Relaxed structures from a DFT study of N2 adsorbed on Al-terminated γ-TiAl(110)

They can include metastable forms and reference structures, such as a clean host or a free molecule. Learned potentials proposed many of the starting structures, and made any amorphous part.

A slab (Al48N2Ti36), relaxed in rev-vdW-DF2 with the first 48 atoms held:
86
Lattice="12.1905 0 0 -4.0635 11.2331 0 0 0 22.5" pbc="T T F"
Al 0 1.404 6
Al 4.064 1.404 6
Al 8.127 1.404 6
Al 0 4.212 6
Al 4.064 4.212 6
Al 8.127 4.212 6
Al 0 7.021 6
Al 4.064 7.021 6
Al 8.127 7.021 6
Al 0 9.829 6
Al 4.064 9.829 6
Al 8.127 9.829 6
Ti 2.032 0 7.404
Ti 6.095 0 7.404
Ti 10.159 0 7.404
Ti 2.032 2.808 7.404
Ti 6.095 2.808 7.404
Ti 10.159 2.808 7.404
Ti -2.032 5.617 7.404
Ti 2.032 5.617 7.404
Ti 6.095 5.617 7.404
Ti -2.032 8.425 7.404
Ti 2.032 8.425 7.404
Ti 6.095 8.425 7.404
Al 0 1.404 8.808
Al 4.064 1.404 8.808
Al 8.127 1.404 8.808
Al 0 4.212 8.808
Al 4.064 4.212 8.808
Al 8.127 4.212 8.808
Al 0 7.021 8.808
Al 4.064 7.021 8.808
Al 8.127 7.021 8.808
Al 0 9.829 8.808
Al 4.064 9.829 8.808
Al 8.127 9.829 8.808
Ti 2.032 0 10.212
Ti 6.095 0 10.212
Ti 10.159 0 10.212
Ti 2.032 2.808 10.212
Ti 6.095 2.808 10.212
Ti 10.159 2.808 10.212
Ti -2.032 5.617 10.212
Ti 2.032 5.617 10.212
Ti 6.095 5.617 10.212
Ti -2.032 8.425 10.212
Ti 2.032 8.425 10.212
Ti 6.095 8.425 10.212
Al 0.041 1.419 11.647
Al 4.063 1.404 11.626
Al 8.086 1.389 11.647
Al 4.065 4.222 11.616
Al 8.114 4.21 11.636
Al -0.006 6.989 11.628
Al 8.127 7.02 11.634
Al 4.07 7.052 11.628
Al -0.002 9.819 11.616
Al 8.141 9.831 11.635
Al -0.008 4.189 11.651
Al 4.072 9.853 11.651
Ti 6.072 2.823 13.027
Ti 2.078 5.628 13.026
Ti 6.066 5.658 13.003
Ti -2.002 8.383 13.004
Ti 1.986 8.413 13.027
Ti -2.01 11.218 13.027
Ti 2.086 2.828 13.072
Ti 10.137 5.554 13.066
Ti 6.117 8.487 13.066
Ti 1.976 11.212 13.071
Ti 10.26 0.063 13.175
Ti 10.059 2.744 13.176
Al 0.071 4.212 14.339
Al 8.127 7.02 14.347
Al 3.993 9.831 14.34
Al 4.064 1.404 14.373
Al 4.086 4.242 14.354
Al 8.006 4.259 14.379
Al -0.017 6.984 14.351
Al 4.081 7.057 14.351
Al -0.023 9.799 14.354
Al 8.248 9.781 14.378
Al 0.385 1.385 14.591
Al 7.741 1.424 14.589
N 9.565 1.08 14.732
N 10.751 1.724 14.733

A slab (Al48N2Ti36), relaxed in rev-vdW-DF2 with the first 48 atoms held:
86
Lattice="12.1905 0 0 -4.0635 11.2331 0 0 0 22.5" pbc="T T F"
Al 0 1.404 6
Al 4.064 1.404 6
Al 8.127 1.404 6
Al 0 4.212 6
Al 4.064 4.212 6
Al 8.127 4.212 6
Al 0 7.021 6
Al 4.064 7.021 6
Al 8.127 7.021 6
Al 0 9.829 6
Al 4.064 9.829 6
Al 8.127 9.829 6
Ti 2.032 0 7.404
Ti 6.095 0 7.404
Ti 10.159 0 7.404
Ti 2.032 2.808 7.404
Ti 6.095 2.808 7.404
Ti 10.159 2.808 7.404
Ti -2.032 5.617 7.404
Ti 2.032 5.617 7.404
Ti 6.095 5.617 7.404
Ti -2.032 8.425 7.404
Ti 2.032 8.425 7.404
Ti 6.095 8.425 7.404
Al 0 1.404 8.808
Al 4.064 1.404 8.808
Al 8.127 1.404 8.808
Al 0 4.212 8.808
Al 4.064 4.212 8.808
Al 8.127 4.212 8.808
Al 0 7.021 8.808
Al 4.064 7.021 8.808
Al 8.127 7.021 8.808
Al 0 9.829 8.808
Al 4.064 9.829 8.808
Al 8.127 9.829 8.808
Ti 2.032 0 10.212
Ti 6.095 0 10.212
Ti 10.159 0 10.212
Ti 2.032 2.808 10.212
Ti 6.095 2.808 10.212
Ti 10.159 2.808 10.212
Ti -2.032 5.617 10.212
Ti 2.032 5.617 10.212
Ti 6.095 5.617 10.212
Ti -2.032 8.425 10.212
Ti 2.032 8.425 10.212
Ti 6.095 8.425 10.212
Al -0.002 1.402 11.612
Al 8.121 1.371 11.624
Al -0.009 4.222 11.637
Al 8.132 4.215 11.637
Al -0.005 7.017 11.637
Al 8.136 7.011 11.637
Al 8.13 9.83 11.612
Al 0.006 9.861 11.624
Al 4.075 1.441 11.661
Al 4.067 4.207 11.665
Al 4.06 7.026 11.665
Al 4.053 9.791 11.661
Ti 10.147 2.745 12.912
Ti -2.02 8.487 12.914
Ti 2.015 0.074 13.023
Ti 6.112 11.157 13.022
Ti 6.095 -0.001 13.082
Ti 6.216 2.833 13.117
Ti 1.922 2.864 13.112
Ti -2.032 5.616 13.066
Ti 2.041 5.62 13.081
Ti 6.086 5.612 13.081
Ti 1.912 8.399 13.117
Ti 6.205 8.368 13.112
Al -0.078 1.399 14.37
Al 8.214 1.354 14.373
Al 4.058 1.46 14.353
Al 4.067 4.205 14.37
Al 4.06 7.026 14.371
Al 4.069 9.771 14.353
Al 8.205 9.833 14.371
Al -0.086 9.878 14.374
Al -0.048 4.2 14.494
Al 8.174 4.193 14.494
Al -0.047 7.038 14.494
Al 8.176 7.031 14.495
N -1.296 5.617 14.972
N 9.423 5.613 14.971

A slab (Al48N2Ti36), relaxed in rev-vdW-DF2 with the first 48 atoms held:
86
Lattice="12.1905 0 0 -4.0635 11.2331 0 0 0 22.5" pbc="T T F"
Al 0 1.404 6
Al 4.064 1.404 6
Al 8.127 1.404 6
Al 0 4.212 6
Al 4.064 4.212 6
Al 8.127 4.212 6
Al 0 7.021 6
Al 4.064 7.021 6
Al 8.127 7.021 6
Al 0 9.829 6
Al 4.064 9.829 6
Al 8.127 9.829 6
Ti 2.032 0 7.404
Ti 6.095 0 7.404
Ti 10.159 0 7.404
Ti 2.032 2.808 7.404
Ti 6.095 2.808 7.404
Ti 10.159 2.808 7.404
Ti -2.032 5.617 7.404
Ti 2.032 5.617 7.404
Ti 6.095 5.617 7.404
Ti -2.032 8.425 7.404
Ti 2.032 8.425 7.404
Ti 6.095 8.425 7.404
Al 0 1.404 8.808
Al 4.064 1.404 8.808
Al 8.127 1.404 8.808
Al 0 4.212 8.808
Al 4.064 4.212 8.808
Al 8.127 4.212 8.808
Al 0 7.021 8.808
Al 4.064 7.021 8.808
Al 8.127 7.021 8.808
Al 0 9.829 8.808
Al 4.064 9.829 8.808
Al 8.127 9.829 8.808
Ti 2.032 0 10.212
Ti 6.095 0 10.212
Ti 10.159 0 10.212
Ti 2.032 2.808 10.212
Ti 6.095 2.808 10.212
Ti 10.159 2.808 10.212
Ti -2.032 5.617 10.212
Ti 2.032 5.617 10.212
Ti 6.095 5.617 10.212
Ti -2.032 8.425 10.212
Ti 2.032 8.425 10.212
Ti 6.095 8.425 10.212
Al -0.01 1.422 11.625
Al 4.078 1.403 11.648
Al 8.117 1.406 11.645
Al -0.02 4.213 11.631
Al 4.045 4.203 11.644
Al 8.134 4.21 11.644
Al -0.004 7.044 11.636
Al 4.072 7.012 11.641
Al 8.145 7.027 11.611
Al 4.066 9.826 11.639
Al 8.131 9.842 11.611
Al 0.021 9.825 11.652
Ti 2.004 0 13.024
Ti 10.186 0.033 13.019
Ti 2.024 2.809 13.023
Ti 1.942 5.644 13.009
Ti 6.124 5.65 13.017
Ti -2.054 8.444 13.021
Ti 6.128 8.445 12.985
Ti 6.091 2.815 13.146
Ti 10.118 2.835 13.095
Ti -2.028 5.634 13.07
Ti 2.111 8.384 13.14
Ti 2.052 11.219 13.091
Al -0.005 1.427 14.348
Al 8.174 7.087 14.34
Al 4.032 1.362 14.367
Al 8.181 1.381 14.372
Al -0.004 4.22 14.366
Al 4.27 6.919 14.444
Al -0.021 7.048 14.365
Al -0.017 9.816 14.36
Al 4.151 9.827 14.381
Al 8.114 9.853 14.352
Al 3.658 4.109 14.549
N 6.184 4.317 14.526
Al 8.177 4.3 14.514
N 5.146 5.201 14.929
